Relaxed surfaces of Co4Ir5 (Immm)

Miller indices refer to the conventional cell with roughly a = 2.7 Å, b = 7.9 Å, c = 10.9 Å. A slab's termination, or an adsorbate's site, needn't be the most stable one. Unless it was free, the lattice is the bulk crystal's, which may come from another functional.

A (011) slab (16 Co and 20 Ir atoms), relaxed in r2SCAN:
36
Lattice="2.6648 0 0 0 13.534 0 0 0 24.9885" pbc="T T F"
Ir 0 2.906 7.199
Ir 1.332 5.174 7.159
Ir 1.332 9.673 7.199
Ir 0 11.941 7.159
Co 1.332 0.671 7.274
Co 0 7.438 7.274
Co 1.332 2.182 9.239
Co 0 4.423 9.238
Co 0 8.949 9.239
Co 1.332 11.19 9.238
Ir 1.332 6.69 9.29
Ir 0 13.457 9.29
Ir 0 1.499 11.391
Ir 1.332 3.841 11.369
Ir 1.332 8.266 11.391
Ir 0 10.608 11.369
Co 0 6.033 11.464
Co 1.332 12.8 11.464
Co 1.332 5.374 13.525
Co 0 12.141 13.525
Ir 1.332 0.8 13.62
Ir 0 3.142 13.598
Ir 0 7.567 13.62
Ir 1.332 9.909 13.598
Co 1.332 2.459 15.75
Ir 0 4.718 15.698
Co 0 9.226 15.75
Ir 1.332 11.485 15.698
Co 0 0.218 15.751
Co 1.332 6.985 15.751
Co 1.332 3.969 17.714
Co 0 10.736 17.714
Ir 0 1.734 17.79
Ir 0 6.234 17.829
Ir 1.332 8.501 17.79
Ir 1.332 13.001 17.829

A (103) slab (40 Co and 50 Ir atoms), relaxed in r2SCAN:
90
Lattice="7.9253 0 0 0 13.5746 0 0 0 23.0097" pbc="T T F"
Ir 0 0 7.236
Ir 0 4.452 7.221
Ir 1.367 6.767 7.198
Ir 3.963 6.787 7.236
Ir 6.558 6.767 7.198
Ir 3.963 11.239 7.221
Ir 2.596 13.555 7.198
Ir 5.33 13.555 7.198
Co 1.348 2.207 7.309
Co 6.577 2.207 7.309
Ir 3.963 2.251 7.253
Co 2.674 4.464 7.286
Co 5.251 4.464 7.286
Ir 0 9.039 7.253
Co 2.615 8.994 7.309
Co 5.311 8.994 7.309
Co 1.289 11.251 7.286
Co 6.637 11.251 7.286
Co 1.304 0.679 9.348
Co 6.622 0.679 9.348
Ir 0 2.874 9.314
Co 2.652 2.941 9.336
Co 5.274 2.941 9.336
Ir 1.364 5.203 9.343
Ir 6.561 5.203 9.343
Co 2.659 7.466 9.348
Co 5.266 7.466 9.348
Co 1.311 9.728 9.336
Ir 3.963 9.661 9.314
Co 6.614 9.728 9.336
Ir 2.599 11.99 9.343
Ir 5.327 11.99 9.343
Ir 3.963 0.74 9.357
Ir 3.963 5.201 9.364
Ir 0 7.527 9.357
Ir 0 11.988 9.364
Ir 0 1.327 11.484
Co 2.664 1.402 11.503
Co 5.261 1.402 11.503
Ir 1.349 3.649 11.505
Ir 3.963 3.649 11.505
Ir 6.576 3.649 11.505
Co 2.664 5.895 11.507
Co 5.261 5.895 11.507
Ir 0 5.97 11.526
Ir 3.963 8.114 11.484
Co 1.298 8.19 11.503
Co 6.627 8.19 11.503
Ir 0 10.436 11.505
Ir 2.613 10.436 11.505
Ir 5.312 10.436 11.505
Co 1.298 12.682 11.507
Co 6.627 12.682 11.507
Ir 3.963 12.757 11.526
Ir 3.963 2.096 13.646
Ir 0 8.884 13.646
Ir 1.364 2.094 13.667
Ir 6.561 2.094 13.667
Ir 0 4.423 13.695
Co 2.652 4.356 13.674
Co 5.274 4.356 13.674
Co 1.304 6.618 13.661
Ir 3.963 6.557 13.652
Co 6.622 6.618 13.661
Ir 2.599 8.882 13.667
Ir 5.327 8.882 13.667
Co 1.311 11.143 13.674
Co 6.614 11.143 13.674
Ir 3.963 11.211 13.695
Ir 0 13.345 13.652
Co 2.659 13.406 13.661
Co 5.266 13.406 13.661
Co 2.674 2.833 15.724
Co 5.251 2.833 15.724
Co 1.348 5.09 15.701
Co 6.577 5.09 15.701
Co 1.289 9.621 15.724
Co 6.637 9.621 15.724
Co 2.615 11.878 15.701
Co 5.311 11.878 15.701
Ir 1.367 0.53 15.811
Ir 3.963 0.51 15.774
Ir 6.558 0.53 15.811
Ir 0 2.845 15.789
Ir 3.963 5.046 15.757
Ir 0 7.297 15.774
Ir 2.596 7.317 15.811
Ir 5.33 7.317 15.811
Ir 3.963 9.633 15.789
Ir 0 11.833 15.757

A (031) slab (32 Co and 40 Ir atoms, net moment 2.6 μB), relaxed in r2SCAN:
72
Lattice="2.6648 0 0 0 33.8532 0 0 0 27.9783" pbc="T T F"
Co 1.332 3.5 7.332
Ir 0 5.512 8.063
Co 1.332 33.783 8.107
Ir 0 1.93 8.727
Ir 1.332 30.092 8.805
Ir 1.332 7.601 8.889
Ir 0 32.231 9.537
Co 1.332 4.054 9.682
Co 0 9.595 9.866
Co 1.332 26.54 9.927
Co 1.332 0.419 10.496
Co 0 6.084 10.535
Ir 0 28.574 10.481
Ir 1.332 11.622 10.692
Co 1.332 23.05 10.798
Ir 0 2.5 11.315
Ir 0 25.057 11.395
Ir 1.332 30.743 11.373
Ir 1.332 8.151 11.455
Ir 0 13.72 11.508
Ir 1.332 19.367 11.525
Co 0 32.837 12.129
Ir 0 21.511 12.237
Ir 1.332 4.675 12.25
Co 0 10.207 12.314
Co 1.332 27.235 12.281
Co 1.332 15.735 12.5
Ir 1.332 0.949 13.082
Co 0 6.673 13.139
Ir 0 17.786 13.138
Co 0 29.26 13.075
Co 1.332 12.265 13.161
Co 1.332 23.556 13.191
Ir 0 25.692 13.909
Ir 1.332 31.386 13.874
Ir 0 3.11 13.957
Ir 1.332 8.717 14.021
Ir 0 14.294 14.104
Ir 1.332 19.988 14.069
Co 1.332 5.154 14.839
Co 0 22.124 14.787
Ir 1.332 27.894 14.84
Co 0 33.415 14.817
Ir 0 10.878 14.896
Co 1.332 16.42 14.903
Co 0 29.945 15.478
Co 1.332 1.619 15.664
Ir 0 7.152 15.728
Co 0 18.445 15.697
Ir 1.332 24.168 15.741
Co 1.332 12.843 15.849
Ir 0 3.675 16.523
Ir 0 26.313 16.453
Ir 1.332 31.96 16.471
Ir 0 14.937 16.605
Ir 1.332 20.623 16.583
Ir 1.332 9.327 16.663
Co 0 22.63 17.18
Ir 0 0.205 17.287
Co 1.332 5.743 17.443
Co 0 11.408 17.482
Ir 1.332 17.106 17.497
Co 1.332 2.232 18.113
Co 0 19.14 18.052
Co 0 7.773 18.296
Ir 1.332 13.449 18.441
Ir 0 4.226 19.09
Ir 0 15.588 19.174
Ir 1.332 9.896 19.251
Ir 1.332 6.314 19.915
Co 0 11.897 19.871
Co 0 8.327 20.646

A (010) slab (16 Co and 20 Ir atoms), relaxed in r2SCAN:
36
Lattice="2.6648 0 0 0 10.9708 0 0 0 31.4162" pbc="T T F"
Ir 1.332 5.486 7.245
Co 0 3.749 8.571
Co 0 7.223 8.571
Ir 1.332 1.921 9.826
Ir 1.332 5.486 9.823
Ir 1.332 9.051 9.827
Ir 0 0 10.966
Co 0 3.63 11.115
Co 0 7.341 11.116
Co 1.332 1.844 12.408
Ir 1.332 5.486 12.408
Co 1.332 9.127 12.408
Ir 0 0 13.646
Ir 0 3.589 13.76
Ir 0 7.382 13.76
Co 1.332 1.802 15.014
Co 1.332 9.168 15.014
Ir 1.332 5.485 15.14
Ir 0 0 16.276
Co 0 3.683 16.402
Co 0 7.288 16.402
Ir 1.332 1.896 17.656
Ir 1.332 9.075 17.656
Ir 1.332 5.485 17.77
Ir 0 0 19.008
Co 0 3.641 19.009
Co 0 7.329 19.008
Co 1.332 1.855 20.301
Co 1.332 9.115 20.301
Ir 1.332 5.485 20.45
Ir 0 0 21.593
Ir 0 3.565 21.59
Ir 0 7.405 21.589
Co 1.332 1.736 22.845
Co 1.332 9.233 22.845
Ir 0 -0.001 24.171
